Relaxed point defects in Li2SnMg3P4 (P-3m1)

Each is one defect in a periodic cell, named by the atoms that it adds and removes. Nearby atoms may have rearranged, and its site needn't be the most stable one. Unless it was free, the lattice is the bulk crystal's, which may come from another functional.

One interstitial Sn atom (Li12Mg18P24Sn7, charge +3, atomic moments summing to 0.5 μB), loosely relaxed in r2SCAN:
61
Lattice="8.4156 0 -6.6281 -4.2078 7.2881 -6.6281 4.2078 7.2881 6.6281" pbc="T T T"
Mg 6.319 6.059 -8.948
Mg 2.049 6.02 -8.835
Mg 4.265 9.724 -8.807
P 6.495 8.522 -8.372
P 4.207 4.743 -8.33
P 2.081 8.483 -8.139
Li -0.522 7.144 -6.826
Li 6.427 11.481 -6.754
Li 6.264 3.376 -6.654
Li 4.191 6.406 -6.587
Li 2.686 3.736 -6.432
Mg 6.488 8.623 -5.882
Mg 2.064 8.361 -5.478
P 4.273 9.721 -5.265
P 2.185 5.907 -5.051
P 8.467 9.829 -5.091
P 8.365 2.549 -4.985
P -2.116 6.126 -5.023
P 6.21 6.258 -5.027
P 0.049 9.709 -5.046
P 4.288 2.418 -4.853
P 6.253 13.358 -4.945
Mg -2.107 8.602 -4.409
Sn -0.02 4.887 -4.34
Mg 8.381 12.215 -4.293
Mg 6.381 1.21 -4.195
Sn 8.23 4.939 -4.157
Sn 4.197 12.046 -4.207
Mg 4.366 4.821 -4.104
Sn 4.623 8.009 -3.358
Sn 8.312 9.646 -2.555
Mg 2.15 6.02 -2.479
Sn 0.227 9.664 -2.515
Mg 1.993 13.377 -2.453
Mg 10.486 6.111 -2.373
Mg -0.066 2.449 -2.304
Sn 4.157 2.359 -2.265
P 0.023 4.881 -1.751
P 2.024 1.197 -1.661
P 2.311 8.434 -1.667
P 10.411 8.53 -1.667
P -0.034 12.091 -1.738
P 4.069 12.216 -1.675
P 8.416 4.878 -1.615
P 4.182 4.784 -1.508
P 6.263 8.63 -1.471
Mg 6.354 6.124 -1.155
Mg 4.174 9.924 -0.836
Li 0.434 6.999 -0.269
Li 6.169 3.613 0.017
Li 1.926 3.752 -0.032
Li 3.543 6.869 -0.011
Li 1.662 11.431 0.042
Li 0.038 14.552 -0.04
Li 8.865 7.419 0.176
P 6.356 6.021 1.509
P 1.953 6.048 1.644
P 4.205 9.742 1.648
Mg 4.145 4.841 2.2
Mg 2.069 8.523 2.226
Mg 6.336 8.495 2.216

One interstitial Sn atom (Li12Mg18P24Sn7, charge +1, atomic moments summing to 0.4 μB), loosely relaxed in r2SCAN:
61
Lattice="8.4156 0 -6.6281 -4.2078 7.2881 -6.6281 4.2078 7.2881 6.6281" pbc="T T T"
Mg 2.044 6.047 -8.93
Mg 6.299 6.047 -8.903
Mg 4.162 9.768 -8.887
P 6.285 8.508 -8.357
P 4.176 4.824 -8.275
P 2.044 8.488 -8.247
Li 6.405 11.524 -6.772
Li 6.348 3.501 -6.736
Li 3.749 7.079 -6.747
Li -0.125 7.324 -6.656
Li 2.503 3.822 -6.495
Li 1.982 10.472 -6.512
Mg 6.492 8.611 -5.866
P 6.368 6.132 -5.303
P 4.263 9.634 -5.187
P 2.131 6.017 -5.07
P 8.457 9.861 -5.112
P 8.366 2.557 -5.021
P -2.134 6.138 -5.032
P 6.249 13.366 -4.985
P 4.232 2.432 -4.938
P 0.02 9.692 -4.943
Sn -0.031 4.884 -4.39
Mg -2.152 8.58 -4.381
Mg 6.348 1.241 -4.281
Mg 4.363 4.87 -4.317
Mg 2.125 8.461 -4.311
Mg 8.382 12.241 -4.277
Sn 8.292 4.957 -4.204
Sn 4.257 11.957 -4.2
Sn 4.914 7.662 -3.37
Mg 2.161 5.991 -2.499
Sn 8.302 9.699 -2.523
Mg -0.03 2.425 -2.392
Sn 4.145 2.376 -2.35
Mg 10.517 6.181 -2.387
Mg 2.097 13.356 -2.382
Sn 0.002 9.727 -2.334
P 0.015 4.846 -1.787
P 2.043 1.192 -1.685
P 8.462 4.906 -1.652
P 2.085 8.442 -1.689
P 10.455 8.59 -1.695
P 4.152 12.14 -1.655
P -0.03 12.185 -1.699
P 4.226 4.783 -1.634
P 6.31 8.516 -1.391
Mg 6.367 5.997 -0.971
Mg 4.126 9.764 -1.003
Li 0.402 6.908 -0.24
Li 3.51 6.887 -0.108
Li 0.148 14.538 -0.067
Li 1.952 3.668 -0.04
Li 8.855 7.459 0.094
Li 1.686 11.364 0.079
P 4.203 9.722 1.542
P 6.408 5.939 1.585
P 2.032 6.063 1.637
Mg 6.315 8.444 2.14
Mg 4.191 4.842 2.238
Mg 2.061 8.549 2.195

P in place of one Li atom (Li11Mg18P25Sn6, charge -2), loosely relaxed in r2SCAN:
60
Lattice="8.4156 0 -6.6281 -4.2078 7.2881 -6.6281 4.2078 7.2881 6.6281" pbc="T T T"
Mg 6.335 5.963 -9.14
Mg 2.151 6.145 -9.091
Mg 4.23 9.824 -9.065
P 6.137 8.339 -8.42
P 4.194 4.914 -8.326
P 2.239 8.533 -8.281
Li 4.227 7.336 -6.779
Li 2.099 3.76 -6.697
Li 6.387 3.858 -6.704
Li 6.222 10.818 -6.668
Li 0.257 7.114 -6.593
Li 8.365 7.285 -6.606
P -1.853 5.865 -5.179
P 8.423 2.776 -5.09
P 6.225 13.373 -5.117
P 2.135 6.01 -4.988
P 6.356 6.143 -4.955
P -0.078 9.627 -5.041
P 8.341 9.688 -4.984
P 4.153 9.784 -4.985
P 4.167 2.432 -4.798
Mg -2.305 8.367 -4.786
Mg 8.448 12.192 -4.757
Mg 6.391 1.304 -4.633
Mg 2.066 8.487 -4.358
Mg 4.271 4.873 -4.278
Mg 6.218 8.542 -4.278
Sn 0.101 4.683 -4.196
Sn 4.17 12.194 -4.224
Sn 8.478 5.056 -4.111
Sn -0.181 9.475 -2.463
Sn 8.25 9.822 -2.394
Mg 2.12 6.043 -2.312
Sn 4.355 2.469 -2.227
Mg 6.33 6.146 -2.216
Mg 4.099 9.729 -2.247
Mg -0.069 2.319 -2.032
P 2.222 1.191 -1.876
Mg 10.712 6.192 -1.875
Mg 1.977 13.23 -1.916
P 4.26 12.177 -1.668
P 0.035 4.819 -1.607
P 4.252 4.905 -1.558
P 1.989 8.45 -1.64
P 6.219 8.571 -1.551
P 8.457 4.947 -1.547
P 10.258 8.691 -1.473
P -0.052 11.768 -1.508
P 0.699 0.411 -0.506
Li 8.395 7.312 -0.049
Li 6.398 3.763 0.053
Li 2.111 3.958 0.15
Li 4.106 7.072 0.132
Li 2.041 10.624 0.097
P 6.239 5.961 1.682
P 4.152 9.609 1.654
P 2.201 6.153 1.828
Mg 6.267 8.41 2.232
Mg 4.195 4.731 2.486
Mg 2.031 8.55 2.5

P in place of one Li atom (Li11Mg18P25Sn6, charge -4), loosely relaxed in r2SCAN:
60
Lattice="8.4156 0 -6.6281 -4.2078 7.2881 -6.6281 4.2078 7.2881 6.6281" pbc="T T T"
Mg 2.143 6.135 -9.16
Mg 6.196 6.066 -9.155
Mg 4.25 9.641 -9.191
P 2.248 8.495 -8.172
P 4.126 4.976 -8.1
P 6.196 8.382 -8.137
Li 6.224 4.116 -6.719
Li 0.491 7.154 -6.715
Li 4.14 7.424 -6.676
Li 5.895 10.608 -6.713
Li 2.104 3.65 -6.632
Li 8.412 7.29 -6.629
Li 2.123 10.931 -6.639
Mg 6.456 1.19 -5.479
Mg -2.177 8.396 -5.502
Mg 8.359 12.269 -5.493
P 8.499 2.768 -5.113
P -1.85 5.854 -5.104
P 5.986 13.237 -5.095
P 4.249 2.397 -4.988
P 6.431 6.126 -4.974
P -0.047 9.726 -4.98
P 8.466 9.764 -4.98
P 2.113 6.012 -4.949
P 4.126 9.733 -4.928
Mg 4.282 4.863 -4.397
Mg 6.321 8.562 -4.357
Mg 2.041 8.47 -4.315
Sn 0.099 4.6 -4.187
Sn 8.631 5.079 -4.191
Sn 3.93 12.176 -4.171
Sn 4.496 2.405 -2.461
Sn -0.213 9.493 -2.44
Sn 8.319 9.98 -2.444
Mg 2.1 6.015 -2.275
Mg 6.38 6.11 -2.314
Mg 4.138 9.717 -2.231
P -0.047 4.819 -1.651
P 4.295 4.846 -1.701
P 1.992 8.449 -1.654
P 6.306 8.568 -1.681
P 8.466 4.847 -1.649
P 4.173 12.184 -1.643
P 2.434 1.344 -1.543
P 10.271 8.727 -1.527
P -0.076 11.805 -1.516
Mg 1.966 13.389 -1.16
Mg 0.061 2.314 -1.142
Mg 10.599 6.182 -1.147
Li 4.267 7.147 0.044
Li 2.529 3.973 0.087
Li 7.934 7.422 0.082
Li 2.191 10.465 0.085
P 6.173 6.085 1.54
P 2.226 6.195 1.518
P 4.292 9.606 1.465
Mg 6.278 8.448 2.522
Mg 2.222 8.516 2.524
Mg 4.175 4.93 2.56
P 4.21 7.289 6.617

P in place of one Li atom (Li11Mg18P25Sn6, charge -1, atomic moments summing to 0.5 μB), relaxed in r2SCAN:
60
Lattice="8.4156 0 -6.6281 -4.2078 7.2881 -6.6281 4.2078 7.2881 6.6281" pbc="T T T"
Mg 6.337 5.988 -9.071
Mg 2.121 6.113 -9.06
Mg 4.243 9.795 -9.007
P 6.217 8.392 -8.364
P 4.191 4.897 -8.31
P 2.235 8.499 -8.259
Li 4.294 7.301 -6.754
Li 2.157 3.84 -6.735
Li 6.361 3.753 -6.664
Li 0.233 7.098 -6.57
Li 8.304 7.307 -6.606
Li 6.253 10.777 -6.647
Li 2.161 11.021 -6.536
P -1.914 5.884 -5.089
P 6.227 13.363 -5.099
P 8.403 2.712 -5.031
P 2.097 5.996 -4.989
P 6.32 6.158 -4.953
P -0.039 9.638 -5.038
P 8.351 9.699 -4.981
P 4.173 9.773 -4.988
P 4.223 2.458 -4.833
Mg -2.238 8.409 -4.665
Mg 8.421 12.179 -4.613
Mg 6.389 1.26 -4.492
Mg 2.092 8.472 -4.357
Mg 4.246 4.892 -4.277
Mg 6.24 8.553 -4.258
Sn 0.067 4.681 -4.208
Sn 4.182 12.182 -4.237
Sn 8.404 5.016 -4.122
Sn -0.118 9.538 -2.451
Sn 8.312 9.801 -2.389
Sn 4.412 2.511 -2.256
Mg 2.078 6.034 -2.309
Mg -0.102 2.29 -2.172
Mg 6.299 6.172 -2.186
Mg 4.126 9.739 -2.241
Mg 1.962 13.245 -2.153
P 2.259 1.246 -1.981
Mg 10.612 6.113 -1.976
P 4.21 12.194 -1.66
P 0.015 4.767 -1.62
P 8.401 4.919 -1.556
P 2.016 8.45 -1.64
P 4.222 4.923 -1.547
P 6.271 8.601 -1.523
P 10.3 8.609 -1.505
P -0.055 11.848 -1.534
P 0.983 0.523 -0.457
Li 8.46 7.316 -0.048
Li 2.069 3.928 0.142
Li 3.933 7.121 0.12
Li 2.032 10.708 0.069
P 6.245 5.971 1.678
P 4.123 9.6 1.66
P 2.127 6.098 1.786
Mg 6.303 8.449 2.084
Mg 4.163 4.745 2.421
Mg 2.003 8.5 2.448

P in place of one Mg atom (Li12Mg17P25Sn6, charge +1), loosely relaxed in r2SCAN:
60
Lattice="8.4156 0 -6.6281 -4.2078 7.2881 -6.6281 4.2078 7.2881 6.6281" pbc="T T T"
Mg 2.103 6.051 -8.858
Mg 4.025 9.818 -8.893
Mg 6.368 6.115 -8.813
P 1.986 8.502 -8.221
P 6.2 8.595 -8.177
P 4.261 4.852 -8.127
Li 6.27 3.303 -6.623
Li -0.114 7.292 -6.583
Li 3.819 7.437 -6.638
Li 6.62 11.088 -6.495
Li 2.132 3.776 -6.434
P 8.331 2.436 -4.999
P -2.026 6.086 -4.959
P 2.144 6.098 -4.954
P -0.101 9.707 -4.982
P 4.151 9.747 -5.041
P 8.49 9.821 -4.978
P 6.327 13.349 -4.971
P 4.119 2.351 -4.925
P 6.384 6.124 -4.815
Mg 6.349 8.643 -4.636
Sn 8.545 4.841 -4.494
Mg 4.236 4.771 -4.419
Mg -2.193 8.491 -4.26
Mg 2.019 8.539 -4.303
Sn 4.235 12.133 -4.257
Mg 6.206 1.202 -4.209
Sn 0.057 4.921 -4.197
Mg 8.492 12.227 -4.238
P 6.346 6.236 -2.574
Mg 10.436 6.179 -2.414
Sn -0.103 9.712 -2.366
Sn 8.445 9.774 -2.388
Mg -0.022 2.472 -2.321
Mg 4.191 9.62 -2.334
Sn 4 2.422 -2.221
Mg 2.289 6.099 -2.24
Mg 2.036 13.224 -2.247
P 8.14 5.129 -1.89
P 4.617 4.965 -1.824
P 6.398 8.299 -1.801
P 10.5 8.55 -1.661
P -0.178 12.111 -1.654
P 4.218 12.054 -1.679
P 1.888 1.04 -1.591
P 0.118 4.901 -1.603
P 2.003 8.57 -1.61
Li 4.811 6.889 -0.141
Li 12.537 7.226 -0.094
Li 0.345 7.344 -0.073
Li 1.954 3.196 -0.015
Li 6.151 3.617 0.05
Li 8.422 7.416 0.098
Li 2.217 10.844 0.051
P 2.146 6.134 1.505
P 4.261 9.838 1.579
P 6.328 6.001 1.664
Mg 2.175 8.58 2.236
Mg 4.162 4.833 2.3
Mg 6.232 8.435 2.385

P in place of one Mg atom (Li12Mg17P25Sn6, charge +2, atomic moments summing to 0.5 μB), relaxed in r2SCAN:
60
Lattice="8.4156 0 -6.6281 -4.2078 7.2881 -6.6281 4.2078 7.2881 6.6281" pbc="T T T"
Mg 2.085 6.035 -8.868
Mg 4.092 9.788 -8.899
Mg 6.326 6.071 -8.799
P 2.035 8.505 -8.244
P 4.201 4.774 -8.12
P 6.236 8.571 -8.132
Li 6.262 3.306 -6.645
Li -0.106 7.337 -6.564
Li 3.774 7.517 -6.613
Li 2.036 3.851 -6.509
Li 1.995 10.903 -6.502
Li 6.634 11.128 -6.491
P 8.39 2.406 -5.01
P -2.068 6.069 -4.953
P 2.084 6.119 -4.977
P -0.099 9.729 -4.955
P 4.118 9.745 -5.043
P 8.469 9.781 -4.971
P 6.309 13.324 -4.978
P 4.193 2.385 -4.949
P 6.375 6.083 -4.801
Mg 6.315 8.613 -4.762
Mg 4.177 4.816 -4.522
Sn 8.554 4.812 -4.498
Mg 6.275 1.177 -4.256
Mg 1.999 8.551 -4.281
Sn 0.015 4.903 -4.204
Mg -2.151 8.463 -4.228
Sn 4.215 12.127 -4.248
Mg 8.462 12.183 -4.22
P 6.335 6.153 -2.579
Mg 10.436 6.169 -2.405
Mg 4.184 9.601 -2.355
Sn 8.406 9.678 -2.399
Sn 4.153 2.443 -2.327
Mg 0.008 2.459 -2.313
Mg 2.225 6.139 -2.284
Sn -0.09 9.741 -2.338
Mg 2.07 13.288 -2.241
P 8.134 5.082 -1.881
P 4.576 5.05 -1.808
P 6.322 8.201 -1.775
P 10.506 8.533 -1.654
P 4.207 12.039 -1.673
P 2.049 1.16 -1.6
P 0.102 4.891 -1.612
P 2.004 8.578 -1.593
P -0.153 12.151 -1.635
Li 0.326 7.342 -0.097
Li 4.648 7.011 -0.025
Li 12.573 7.23 -0.042
Li 2.226 10.872 0.023
Li 1.985 3.213 0.064
Li 8.47 7.336 0.128
P 2.143 6.119 1.507
P 4.27 9.815 1.576
P 6.332 6.034 1.67
Mg 2.173 8.572 2.234
Mg 4.179 4.856 2.325
Mg 6.29 8.481 2.352

P in place of one Sn atom (Li12Mg18P25Sn5, charge +1), relaxed in r2SCAN:
60
Lattice="8.4156 0 -6.6281 -4.2078 7.2881 -6.6281 4.2078 7.2881 6.6281" pbc="T T T"
Mg 2.084 6.073 -9.007
Mg 6.301 6.103 -8.915
Mg 4.218 9.703 -8.853
P 2.067 8.501 -8.308
P 4.191 4.867 -8.206
P 6.356 8.522 -8.196
Li 6.461 3.741 -6.66
Li 3.686 7.35 -6.679
Li 2.152 3.67 -6.634
Li -0.056 7.305 -6.649
Li 6.462 10.819 -6.569
Li 1.946 10.857 -6.56
P 4.221 9.718 -5.09
P 6.326 13.382 -5.076
P 2.148 6.05 -4.977
P -2.089 6.111 -4.984
P 8.429 9.748 -4.952
P 4.188 2.419 -4.94
P 8.438 2.815 -4.917
P 6.639 5.87 -4.917
P 0.028 9.701 -4.947
Mg 6.356 1.301 -4.383
Mg 6.367 8.429 -4.398
Mg 4.31 4.828 -4.329
Sn 0.01 4.864 -4.284
Mg 2.117 8.495 -4.291
Mg -2.123 8.597 -4.336
Sn 4.214 12.155 -4.348
Mg 8.428 12.159 -4.289
P 8.422 4.864 -4.072
Sn 4.16 2.409 -2.356
Sn 0.028 9.682 -2.361
Mg 4.213 9.736 -2.387
Sn 8.422 9.753 -2.365
Mg 2.105 13.334 -2.385
Mg -0.033 2.404 -2.287
Mg 2.145 6.06 -2.285
Mg 6.293 6.061 -2.225
Mg 10.513 6.085 -2.222
P 8.406 4.849 -1.856
P 0 4.856 -1.718
P 6.325 8.527 -1.699
P 0.006 12.111 -1.682
P 4.202 12.146 -1.75
P 2.086 1.187 -1.588
P 4.204 4.794 -1.553
P 2.121 8.5 -1.58
P 10.467 8.528 -1.561
Li 4.539 7.701 -0.062
Li 0.196 14.098 -0.051
Li 1.95 3.734 -0.025
Li 0.026 7.114 -0.029
Li 2.106 10.875 -0.001
Li 8.431 7.471 0.073
P 6.303 6.076 1.537
P 4.179 9.712 1.635
P 1.773 5.898 1.723
Mg 4.123 4.849 2.241
Mg 2.041 8.442 2.299
Mg 6.298 8.503 2.339

Li in place of one P atom (Li13Mg18P23Sn6, charge +2), relaxed in r2SCAN:
60
Lattice="8.4156 0 -6.6281 -4.2078 7.2881 -6.6281 4.2078 7.2881 6.6281" pbc="T T T"
Mg 6.312 6.097 -8.96
Mg 4.198 9.644 -9.038
Mg 2.068 6.085 -8.849
P 4.185 4.863 -8.293
P 2.071 8.541 -8.297
P 6.324 8.565 -8.24
Li 4.112 7.111 -6.674
Li -4.024 7.265 -6.674
Li 2.177 3.646 -6.557
Li 6.426 3.701 -6.615
Li -0.048 7.359 -6.557
Li 1.747 10.685 -6.52
Li 6.694 10.769 -6.522
P 4.211 9.879 -5.236
P 6.18 13.29 -5.177
P 6.381 6.036 -5.078
P 4.189 2.436 -4.992
P 8.413 2.499 -5.046
P -2.085 6.084 -5.044
P 2.115 6.064 -5.045
P 0.009 9.683 -4.961
P 8.445 9.745 -4.989
Mg 6.287 8.525 -4.47
Mg 6.309 1.187 -4.428
Mg 4.235 4.847 -4.392
Mg -2.113 8.52 -4.362
Mg 2.182 8.513 -4.368
Mg 8.382 12.205 -4.365
Sn 0.009 4.863 -4.316
Sn 8.422 4.864 -4.068
Sn 4.205 12.131 -4.074
Mg 6.238 6.108 -2.455
Mg -0.04 2.411 -2.356
Sn 4.168 2.404 -2.425
Mg 10.574 6.11 -2.435
Sn 0.026 9.688 -2.402
Sn 8.411 9.75 -2.428
Mg 2.142 6.039 -2.344
Mg 4.226 9.731 -2.167
Mg 2.092 13.337 -2.247
P 2.091 1.205 -1.679
P 0 4.848 -1.737
P 2.119 8.487 -1.667
P 6.355 8.486 -1.699
P -0.041 12.111 -1.677
P 4.267 4.788 -1.618
P 10.437 8.483 -1.631
P 4.186 12.149 -1.553
Li 8.414 4.879 -0.136
Li 1.957 3.688 -0.011
Li 0.04 7.119 -0.001
Li 4.107 7.42 -0.045
Li 8.399 7.727 0.096
Li 2.066 10.903 0.079
P 6.438 5.994 1.447
P 2.048 6.037 1.557
P 4.204 9.732 1.561
Mg 4.232 4.86 2.19
Mg 6.287 8.448 2.246
Mg 2.095 8.493 2.236

Li in place of one P atom (Li13Mg18P23Sn6, charge +1, atomic moments summing to 0.4 μB), loosely relaxed in r2SCAN:
60
Lattice="8.4156 0 -6.6281 -4.2078 7.2881 -6.6281 4.2078 7.2881 6.6281" pbc="T T T"
Mg 4.184 9.781 -9.035
Mg 2.082 6.083 -8.876
Mg 6.307 6.095 -8.941
P 4.184 4.835 -8.291
P 2.101 8.538 -8.304
P 6.289 8.581 -8.267
Li 4.132 7.12 -6.666
Li -4.023 7.299 -6.658
Li 6.38 3.682 -6.607
Li -0.049 7.351 -6.565
Li 2.196 3.666 -6.547
Li 1.761 10.7 -6.549
Li 6.674 10.763 -6.539
P 4.201 9.86 -5.173
P 8.407 2.437 -5.099
P 6.328 6.06 -5.108
P 6.198 13.292 -5.126
P 4.199 2.438 -4.993
P -2.081 6.073 -5.028
P 2.121 6.068 -5.027
P -0.004 9.691 -4.987
P 8.427 9.73 -5.002
Mg 6.323 1.183 -4.417
Mg 4.241 4.859 -4.361
Mg -2.132 8.515 -4.357
Mg 2.159 8.519 -4.358
Mg 6.266 8.502 -4.448
Mg 8.39 12.186 -4.36
Sn 0.017 4.866 -4.302
Sn 8.455 4.876 -4.218
Sn 4.205 12.127 -4.058
Mg 10.491 6.066 -2.458
Sn 4.188 2.405 -2.416
Mg 6.363 6.019 -2.424
Sn -0.004 9.709 -2.415
Sn 8.387 9.719 -2.433
Mg -0.046 2.411 -2.336
Mg 2.141 6.05 -2.319
Mg 2.082 13.336 -2.268
Mg 4.217 9.718 -2.17
P 2.098 1.204 -1.682
P -0.001 4.85 -1.726
P 6.337 8.443 -1.694
P 2.081 8.507 -1.66
P 10.428 8.465 -1.654
P -0.064 12.131 -1.68
P 4.276 4.8 -1.635
P 4.187 12.151 -1.542
Li 8.409 4.868 -0.072
Li 1.999 3.671 -0.012
Li 0.048 7.167 0.001
Li 4.103 7.367 -0.026
Li 8.408 7.707 0.081
Li 2.056 10.91 0.067
P 6.436 6.006 1.494
P 2.152 6.096 1.495
P 4.211 9.745 1.569
Mg 4.244 4.873 2.189
Mg 2.107 8.504 2.234
Mg 6.292 8.46 2.252

Li in place of one Sn atom (Li13Mg18P24Sn5, charge -3), relaxed in r2SCAN:
60
Lattice="8.4156 0 -6.6281 -4.2078 7.2881 -6.6281 4.2078 7.2881 6.6281" pbc="T T T"
Mg 4.156 9.872 -9.12
Mg 6.312 6.066 -8.946
Mg 2.108 6.114 -8.838
P 6.217 8.516 -8.35
P 4.22 4.814 -8.238
P 2.059 8.589 -8.225
Li 6.08 11.084 -6.74
Li 8.055 0.342 -6.555
Li 2.166 3.598 -6.584
Li 0.004 7.369 -6.58
Li 4.682 7.388 -6.569
Li 6.484 3.822 -6.378
Li 8.503 7.037 -6.388
P 8.345 2.418 -5.073
P -2.072 6.023 -5.052
P 6.35 6.14 -5.079
P 2.055 6.088 -5.042
P 4.199 2.49 -4.945
P -0.036 9.68 -4.94
P 4.239 9.748 -4.934
P 8.485 9.709 -4.941
P 6.279 13.37 -4.917
Li 8.431 4.859 -4.364
Mg 4.257 4.976 -4.409
Mg -2.222 8.483 -4.414
Mg 6.293 1.248 -4.307
Sn 0.009 4.861 -4.288
Mg 2.106 8.528 -4.341
Mg 6.357 8.503 -4.326
Mg 8.407 12.139 -4.343
Sn 4.21 12.144 -4.209
Mg 6.472 6.024 -2.501
Mg 10.399 5.955 -2.499
Sn 4.191 2.5 -2.359
Sn -0.063 9.666 -2.356
Sn 8.482 9.688 -2.359
Mg -0.003 2.428 -2.32
Mg 2.103 6.069 -2.311
Mg 4.237 9.678 -2.223
Mg 2.053 13.347 -2.215
P -0.005 4.853 -1.705
P 4.269 4.918 -1.713
P 10.542 8.415 -1.72
P 2.128 1.251 -1.616
P 2.052 8.502 -1.612
P 6.403 8.48 -1.613
P -0.073 12.067 -1.596
P 4.197 12.137 -1.632
P 8.412 4.854 -1.544
Li 6.55 3.772 -0.119
Li 8.414 7.013 -0.116
Li 2.046 10.905 0.034
Li 4.095 6.834 0.078
Li 1.859 3.702 0.236
P 2.16 6.021 1.551
P 4.257 9.768 1.575
P 6.33 6.043 1.707
Mg 2.19 8.413 2.213
Mg 4.194 4.828 2.315
Mg 6.338 8.498 2.285

Mg in place of one P atom (Li12Mg19P23Sn6, charge -3), loosely relaxed in r2SCAN:
60
Lattice="8.4156 0 -6.6281 -4.2078 7.2881 -6.6281 4.2078 7.2881 6.6281" pbc="T T T"
Mg 5.118 8.511 -9.928
Mg 2.246 6.06 -9.122
P 2.936 8.365 -8.529
P 4.099 4.673 -8.186
Mg 6.191 6.145 -8.031
P 6.614 8.645 -7.81
Mg 4.54 10.134 -7.576
Li 0.956 7.577 -6.994
Li 1.956 3.995 -6.604
Li 3.734 6.915 -6.574
Li 7.068 11.184 -6.484
Li 8.347 7.067 -6.254
Li 6.404 3.815 -5.967
Mg -1.927 8.52 -5.967
P 8.419 2.224 -5.572
P 5.879 6.284 -5.434
P 4.066 9.982 -5.072
P 6.373 13.331 -5.132
P 1.924 6.148 -4.956
P 0.018 9.849 -5.048
P 8.495 9.747 -4.928
P 4.232 2.438 -4.785
Mg 6.202 8.643 -4.785
P -2.238 6.418 -4.639
Mg 6.427 1.232 -4.415
Mg 4.076 4.908 -4.352
Sn 4.177 12.372 -4.385
Mg 2.09 8.609 -4.311
Mg 8.522 12.165 -4.174
Sn -0.209 5.035 -4.126
Sn 8.518 4.177 -3.438
Mg 6.45 6.025 -2.917
Sn 8.329 9.63 -2.372
Sn -0.04 9.782 -2.449
Mg 4.244 9.891 -2.354
Mg 2.063 13.412 -2.309
Mg 2.139 6.213 -2.214
Sn 4.265 2.395 -2.084
Mg 10.192 5.902 -1.965
P 6.222 8.412 -1.922
P 1.834 1.204 -1.766
Mg -0.248 2.529 -1.82
P 4.297 5.028 -1.774
P 4.26 12.368 -1.765
P 2.134 8.681 -1.707
P -0.019 12.196 -1.682
P 0 5.012 -1.605
P 10.309 8.398 -1.563
Li 4.939 6.985 -0.362
Li 12.355 7.221 -0.173
Li 5.79 4.061 0.15
Li 8.133 7.69 0.054
Li 2.09 10.529 0.084
Li 1.499 4.13 0.253
P 6.218 6.247 1.625
P 4.066 9.949 1.66
P 1.732 5.942 1.902
Mg 3.997 5.037 2.333
Mg 2.137 8.374 2.443
Mg 6.171 8.724 2.367

Sn in place of one P atom (Li12Mg18P23Sn7, charge -1), relaxed in r2SCAN:
60
Lattice="8.4156 0 -6.6281 -4.2078 7.2881 -6.6281 4.2078 7.2881 6.6281" pbc="T T T"
Mg 4.226 9.759 -9.001
Mg 2.102 6.043 -8.946
Mg 6.29 6.087 -8.69
P 4.152 4.761 -8.25
P 2.126 8.494 -8.275
P 6.343 8.598 -8.285
Li 6.278 10.945 -6.682
Li 6.306 3.442 -6.615
Li -0.018 7.238 -6.577
Li -4.113 7.325 -6.565
Li 3.847 7.499 -6.566
Sn 6.245 6.127 -5.422
P 8.464 2.422 -5.05
P -2.092 6.078 -4.987
P 2.057 6.067 -5.009
P 0.05 9.704 -4.982
P 8.489 9.744 -4.98
P 4.209 9.778 -4.991
P 6.31 13.338 -5.03
P 4.211 2.363 -4.931
Mg 6.355 1.197 -4.345
Mg 4.135 4.799 -4.327
Sn -0.028 4.87 -4.25
Sn 8.408 4.888 -4.318
Mg -2.073 8.5 -4.316
Mg 2.121 8.502 -4.272
Mg 6.331 8.605 -4.333
Mg 8.436 12.149 -4.298
Sn 4.208 12.177 -4.271
Sn 4.213 2.391 -2.353
Mg 6.29 6.069 -2.37
Sn 0.008 9.73 -2.39
Sn 8.424 9.687 -2.395
Mg 0.006 2.429 -2.311
Mg 10.529 6.047 -2.31
Mg 2.097 6.053 -2.292
Mg 4.214 9.721 -2.265
Mg 2.095 13.354 -2.306
P -0.003 4.84 -1.701
P 8.408 4.865 -1.671
P 4.193 12.157 -1.678
P 2.116 1.207 -1.62
P 4.194 4.793 -1.59
P 2.081 8.502 -1.596
P 6.342 8.509 -1.596
P 10.507 8.495 -1.61
P 0.014 12.111 -1.601
Li 2.108 3.659 0.025
Li 6.364 3.671 -0.019
Li 4.176 7.23 0.049
Li 8.393 7.252 -0.032
Li 6.322 10.902 -0.012
Li 2.073 10.972 0.049
Li 0.171 7.452 0.055
P 2.171 6.056 1.63
P 6.334 6.065 1.596
P 4.226 9.754 1.581
Mg 4.249 4.838 2.287
Mg 2.15 8.495 2.305
Mg 6.299 8.49 2.29
